Relaxed crystal structures

CaBi2F8 (I4/mmm), relaxed in r2SCAN:
{"group": "I4/mmm", "cell": {"a": 5.586, "c": 11.093}, "sites": [["Ca", "2a", 0, 0, 0], ["Bi", "4d", 0, 0.5, 0.25], ["F", "16m", 0.2358, 0.2358, 0.1317]]}

CaSbF7 (Imma), relaxed in r2SCAN:
{"group": "Imma", "cell": {"a": 12.011, "b": 8.239, "c": 6.681}, "sites": [["Ca", "4a", 0, 0, 0], ["Sb", "4c", 0.25, 0.25, 0.25], ["F", "4e", 0, 0.25, 0.9141], ["F", "16j", 0.1384, 0.0855, 0.2243], ["F", "8i", 0.2308, 0.25, 0.5265]]}

CaTaF7 (Imma), relaxed in r2SCAN:
{"group": "Imma", "cell": {"a": 12.164, "b": 8.272, "c": 6.85}, "sites": [["Ca", "4a", 0, 0, 0], ["Ta", "4c", 0.25, 0.25, 0.25], ["F", "4e", 0, 0.25, 0.9188], ["F", "16j", 0.1401, 0.0858, 0.21], ["F", "8i", 0.2195, 0.25, 0.5183]]}

CaSbF7 (P42/m), relaxed in r2SCAN:
{"group": "P4_2/m", "cell": {"a": 6.758, "c": 8.456}, "sites": [["Ca", "2e", 0, 0, 0.25], ["Sb", "2c", 0, 0.5, 0], ["F", "2a", 0, 0, 0], ["F", "8k", 0.088, 0.3268, 0.1655], ["F", "4j", 0.2454, 0.6264, 0]]}

CaTiF6 (Imma), relaxed in r2SCAN:
{"group": "Imma", "cell": {"a": 7.488, "b": 8.199, "c": 11.526}, "sites": [["Ca", "4a", 0, 0, 0], ["Ti", "4c", 0.25, 0.25, 0.25], ["F", "4e", 0, 0.25, 0.9442], ["F", "16j", 0.1989, 0.0916, 0.1419], ["F", "4e", 0, 0.25, 0.2975]]}

CaGeF6 (Imma), relaxed in r2SCAN:
{"group": "Imma", "cell": {"a": 7.245, "b": 8.111, "c": 11.336}, "sites": [["Ca", "4a", 0, 0, 0], ["Ge", "4c", 0.25, 0.25, 0.25], ["F", "4e", 0, 0.25, 0.9386], ["F", "16j", 0.2037, 0.0956, 0.1441], ["F", "4e", 0, 0.25, 0.2983]]}

CaSnF6 (Cmcm), relaxed in r2SCAN:
{"group": "Cmcm", "cell": {"a": 6.263, "b": 12.427, "c": 8.42}, "sites": [["Ca", "4c", 0, 0.8612, 0.25], ["Sn", "4c", 0, 0.1359, 0.25], ["F", "8g", 0.2058, 0.0155, 0.25], ["F", "8g", 0.2268, 0.2454, 0.25], ["F", "8f", 0, 0.1396, 0.0157]]}

CaHfF6 (Cmcm), relaxed in r2SCAN:
{"group": "Cmcm", "cell": {"a": 6.402, "b": 12.484, "c": 8.494}, "sites": [["Ca", "4c", 0, 0.8585, 0.25], ["Hf", "4c", 0, 0.1352, 0.25], ["F", "8g", 0.1995, 0.0116, 0.25], ["F", "8g", 0.2333, 0.2423, 0.25], ["F", "8f", 0, 0.1408, 0.0142]]}

CaHfF6 (P3), relaxed in r2SCAN:
{"group": "P3", "cell": {"a": 5.907, "c": 10.431}, "sites": [["Hf", "1a", 0, 0, 0], ["Ca", "1a", 0, 0, 0.3], ["Hf", "1b", "1/3", "2/3", 0.5346], ["Ca", "1c", "2/3", "1/3", 0.7719], ["F", "3d", 0.2399, 0.2636, 0.1289], ["F", "3d", 0.1252, 0.3527, 0.4228], ["F", "3d", 0.5426, 0.9818, 0.6438], ["F", "3d", 0.7719, 0.688, 0.8914]]}
